Relaxed structures from a DFT study of these cases:
- Ru in place of one Ir atom 0.3 Å below the Al/Ir-terminated IrAl(110) surface
- Ru in place of one Ir atom 2.3 Å below the Al/Ir-terminated IrAl(110) surface
- Ru in place of one Ir atom 4.4 Å below the Al/Ir-terminated IrAl(110) surface

They can include metastable forms, forms that only their symmetry keeps from distorting, and reference structures, such as a clean host or a free molecule. Many lattices were held, and may come from another functional. Learned potentials proposed many of the starting structures, and made any amorphous part.

A slab (24 Al, 23 Ir and 1 Ru atoms), relaxed in rev-vdW-DF2 with the first 16 atoms held:
48
Lattice="7.3646 0 0 -2.4549 6.9434 0 0 0 24.1" pbc="T T F"
Al 3.682 0 5.5
Ir 6.137 0.868 5.5
Al 1.227 1.736 5.5
Ir 3.682 2.604 5.5
Al -1.227 3.472 5.5
Ir 1.227 4.34 5.5
Al 3.682 5.207 5.5
Ir -1.227 6.075 5.5
Al 0 0 7.626
Ir 2.455 0.868 7.626
Al 4.91 1.736 7.626
Ir 0 2.604 7.626
Al 2.455 3.472 7.626
Ir 4.91 4.34 7.626
Al 0 5.207 7.626
Ir 2.455 6.075 7.626
Ir 6.137 0.867 9.75
Al 1.226 1.736 9.741
Ir 3.682 2.603 9.749
Al -1.227 3.471 9.74
Ir 1.228 4.339 9.75
Al 3.682 5.207 9.74
Ir -1.227 6.076 9.749
Al 1.229 6.942 9.741
Ir 2.456 0.867 11.86
Al 4.91 1.737 11.889
Ir -0.001 2.604 11.86
Al 2.458 3.471 11.89
Ir 4.911 4.339 11.854
Al -0.001 5.208 11.889
Ir 2.458 6.074 11.86
Al -2.453 6.942 11.89
Ir 6.138 0.867 13.936
Ir 3.688 2.609 13.945
Ir 1.229 4.339 13.936
Ir -1.23 6.07 13.944
Al 3.681 0.002 14.033
Al 1.231 1.734 14.033
Al 6.128 3.478 14.056
Al 3.693 5.2 14.056
Ir 2.457 0.868 16.027
Ir 0.006 2.601 16.023
Ir 2.452 6.078 16.023
Ru 4.911 4.34 16.054
Al 7.362 0.001 16.257
Al 4.916 1.735 16.257
Al 2.454 3.476 16.257
Al 0.004 5.204 16.257

A slab (24 Al, 23 Ir and 1 Ru atoms), relaxed in rev-vdW-DF2 with the first 16 atoms held:
48
Lattice="7.3646 0 0 -2.4549 6.9434 0 0 0 24.1" pbc="T T F"
Al 3.682 0 5.5
Ir 6.137 0.868 5.5
Al 1.227 1.736 5.5
Ir 3.682 2.604 5.5
Al -1.227 3.472 5.5
Ir 1.227 4.34 5.5
Al 3.682 5.207 5.5
Ir -1.227 6.075 5.5
Al 0 0 7.626
Ir 2.455 0.868 7.626
Al 4.91 1.736 7.626
Ir 0 2.604 7.626
Al 2.455 3.472 7.626
Ir 4.91 4.34 7.626
Al 0 5.207 7.626
Ir 2.455 6.075 7.626
Al 1.227 1.735 9.741
Ir 3.682 2.603 9.744
Al -1.227 3.472 9.741
Al 3.683 5.208 9.741
Ir -1.227 6.075 9.741
Al 1.227 6.942 9.741
Ir 6.133 0.871 9.75
Ir 1.232 4.337 9.75
Ir 2.452 0.863 11.847
Ir 4.913 4.344 11.847
Al 4.897 1.745 11.911
Ir 0.001 2.604 11.852
Al 2.469 3.462 11.911
Al -0.001 5.209 11.886
Ir 2.456 6.075 11.852
Al -2.452 6.942 11.886
Ir 6.15 0.859 13.938
Ru 3.683 2.603 13.949
Ir 1.215 4.348 13.938
Ir -1.227 6.075 13.942
Al 3.683 0.022 14.027
Al 1.248 1.744 14.027
Al 6.117 3.464 14.026
Al 3.682 5.185 14.027
Ir 2.448 0.859 16.034
Ir -0.001 2.604 16.018
Ir 4.915 4.348 16.034
Ir 2.454 6.075 16.018
Al 7.352 0.008 16.248
Al 4.898 1.743 16.228
Al 2.466 3.463 16.227
Al 0.011 5.199 16.248

A slab (24 Al, 23 Ir and 1 Ru atoms), relaxed in rev-vdW-DF2 with the first 16 atoms held:
48
Lattice="7.3646 0 0 -2.4549 6.9434 0 0 0 24.1" pbc="T T F"
Al 3.682 0 5.5
Ir 6.137 0.868 5.5
Al 1.227 1.736 5.5
Ir 3.682 2.604 5.5
Al -1.227 3.472 5.5
Ir 1.227 4.34 5.5
Al 3.682 5.207 5.5
Ir -1.227 6.075 5.5
Al 0 0 7.626
Ir 2.455 0.868 7.626
Al 4.91 1.736 7.626
Ir 0 2.604 7.626
Al 2.455 3.472 7.626
Ir 4.91 4.34 7.626
Al 0 5.207 7.626
Ir 2.455 6.075 7.626
Ir 6.137 0.868 9.741
Ir 3.687 2.61 9.735
Al -1.228 3.472 9.741
Ir 1.227 4.34 9.742
Al 3.683 5.207 9.741
Ir -1.232 6.069 9.736
Al 3.672 0.007 9.762
Al 1.238 1.728 9.762
Al 0.025 0.01 11.883
Ru 2.455 0.868 11.852
Al 4.886 1.726 11.883
Ir -0.014 2.613 11.851
Al 2.453 3.445 11.883
Ir 4.91 4.34 11.855
Al 0.002 5.234 11.883
Ir 2.469 6.066 11.851
Ir 6.137 0.868 13.936
Ir 3.688 2.611 13.949
Ir 1.227 4.34 13.936
Ir -1.232 6.069 13.949
Al 3.671 0.008 14.003
Al 1.238 1.728 14.003
Al -1.228 3.472 14.024
Al 3.683 5.207 14.024
Ir 2.455 0.868 16.02
Ir 0.003 2.602 16.013
Ir 4.909 4.339 16.031
Ir 2.452 6.078 16.014
Al 7.362 0.002 16.255
Al 4.911 1.733 16.255
Al 2.451 3.473 16.255
Al 0.003 5.206 16.255
